Relaxed surfaces of InGaO2 (R32)

Miller indices refer to the conventional cell with roughly a = 5.5 Å, c = 14.6 Å. A slab's termination, or an adsorbate's site, needn't be the most stable one. Unless it was free, the lattice is the bulk crystal's, which may come from another functional.

A (0001) slab (12 Ga, 12 In and 24 O atoms), relaxed in r2SCAN with the first 16 atoms held:
48
Lattice="5.3274 0 0 0 9.2273 0 0 0 27.6411" pbc="T T F"
In 0 3.076 11.992
In 2.664 7.689 11.992
O 0 0 12.653
O 2.664 4.614 12.653
In 2.664 1.538 13.313
In 0 6.152 13.313
Ga 0 0 14.479
Ga 2.664 4.614 14.479
O 0.885 1.538 15.064
O 3.553 3.078 15.064
O 0.889 4.611 15.064
O 3.549 6.152 15.064
O 0.889 7.692 15.064
O 3.553 9.225 15.064
Ga 0 3.076 15.649
Ga 2.664 7.689 15.649
In 4.52 5.348 6.548
In 3.541 1.029 6.551
O 0.526 6.22 7.96
O 2.305 1.886 8.053
In 2.371 7.457 8.277
In 0.353 2.87 8.395
Ga 0.028 6.079 9.726
Ga 2.69 1.53 9.82
O 3.525 6.041 10.033
O 0.921 4.496 10.219
O 0.907 7.67 10.248
O 3.575 9.197 10.217
O 0.856 1.522 10.288
O 3.601 3.029 10.4
Ga 2.687 4.572 10.83
Ga 5.317 9.193 10.833
In 2.654 1.538 16.751
In 0.004 6.146 16.76
O 0.019 3.087 17.442
O 2.66 7.693 17.442
In 5.324 0.01 18.357
In 2.663 4.625 18.356
Ga 0 3.086 19.279
Ga 2.661 7.7 19.279
Ga 2.662 1.549 19.66
Ga 5.324 6.162 19.675
O 0.876 1.574 19.84
O 3.579 3.083 19.835
O 0.87 4.603 19.84
O 3.538 6.189 19.842
O 0.913 7.696 19.84
O 3.532 9.215 19.838

A (10-11) slab (6 Ga, 6 In and 12 O atoms), relaxed in r2SCAN with the first 8 atoms held:
24
Lattice="5.3274 0 0 -2.6637 5.0617 0 0 0 26.5914" pbc="T T F"
O 3.553 2.298 11.566
Ga 0 1.74 11.741
O 0 0 12.296
Ga 2.664 3.322 12.851
O 0.889 2.764 13.026
In 0 4.9 13.962
O 3.549 3.232 14.494
In 0 1.563 15.026
O 1.067 0.468 7.42
Ga 2.741 0.04 7.801
O 0.764 3.454 7.779
O 3.705 1.507 8.303
Ga 0.204 1.775 8.349
In 2.703 3.516 9.241
O 0.904 1.822 10.12
In 2.559 0.249 10.834
O 0.892 3.687 15.94
Ga 2.701 3.221 16.182
O 3.065 1.566 16.962
Ga 0.018 4.791 17.232
O -1.775 4.447 17.275
In -0.291 1.162 18.442
O 1.011 4.604 18.752
In 1.99 2.89 19.69

A (10-17) slab (24 Ga, 24 In and 48 O atoms), relaxed in r2SCAN with the first 34 atoms held:
96
Lattice="10.6547 0 0 -2.6637 11.796 0 0 0 25.657" pbc="T T F"
O -1.778 11.378 10.942
O 3.549 11.378 10.942
In 0 4.509 11.23
In 5.327 4.509 11.23
O 3.553 0.988 11.572
O 8.88 0.988 11.572
Ga 2.664 2.628 11.666
Ga 7.991 2.628 11.666
O 0 7.585 11.885
O 5.327 7.585 11.885
Ga 0 0.747 12.105
Ga 5.327 0.747 12.105
O 0.889 2.387 12.199
O 6.217 2.387 12.199
In 0 10.662 12.54
In 5.327 10.662 12.54
O 3.549 3.793 12.828
O 8.876 3.793 12.828
In 2.664 8.719 13.117
In 7.991 8.719 13.117
O 0.889 5.198 13.458
O 6.217 5.198 13.458
Ga 0 6.839 13.552
Ga 5.327 6.839 13.552
O 0 0 13.772
O 5.327 0 13.772
Ga 2.664 4.957 13.991
Ga 7.991 4.957 13.991
O 3.553 6.598 14.085
O 8.88 6.598 14.085
In 0 3.077 14.427
In 5.327 3.077 14.427
O 0.885 8.003 14.715
O 6.213 8.003 14.715
In -1.487 11.283 6.803
In 5.286 0.665 7.133
In 0.613 2.588 7.175
In 2.595 8.377 7.251
O 6.534 4.31 7.676
O 9.267 2.635 7.888
O 1.143 4.61 7.992
O 3.81 5.619 8.048
O 2.486 10.497 8.046
O 7.55 11.315 8.306
In 8.338 0.657 8.371
Ga 8.138 3.96 8.443
Ga 5.56 5.587 8.395
O 8.913 5.692 8.437
Ga 0.004 5.836 8.667
Ga 2.69 4.647 9.041
O 6.191 7.175 9.055
O 0.816 7.413 9.113
In 2.649 0.327 9.447
O 3.525 8.535 9.718
O -1.823 8.766 9.656
Ga 2.688 10.222 9.828
Ga 7.809 10.295 9.804
O 2.743 3.065 9.902
O 7.783 3.67 10.228
Ga 5.314 8.312 10.209
Ga -0.137 8.526 10.279
In 7.987 6.665 10.388
O 0.874 10.084 10.411
O 6.14 9.926 10.504
In 2.49 6.87 10.773
In 7.904 0.702 14.995
O 3.519 9.426 15.024
In 2.656 1.087 15.106
O -1.827 9.367 15.301
O 2.6 3.914 15.437
Ga 2.552 10.938 15.386
Ga 7.993 11.011 15.441
O 8.188 4.47 15.735
Ga -0.033 9.13 15.824
Ga 5.191 9.121 15.757
O 6.21 10.717 15.99
O 0.841 10.783 15.996
In 7.943 7.248 16.36
O 6.169 0.182 16.594
O 0.919 0.346 16.618
Ga 8.044 3.002 16.74
Ga 5.383 1.79 16.986
O 3.624 1.919 17.187
Ga 0.286 2.003 17.188
Ga 2.877 3.684 17.242
In 3.14 7.087 17.477
O 4.87 8.558 17.457
O 9.197 1.942 17.58
O -0.235 8.827 17.614
O 6.492 3.003 17.725
O 3.972 5.023 17.84
O 1.252 3.27 17.942
In 0.024 10.97 18.353
In 5.314 10.512 18.486
In 0.039 6.923 18.589
In 5.906 4.979 18.824
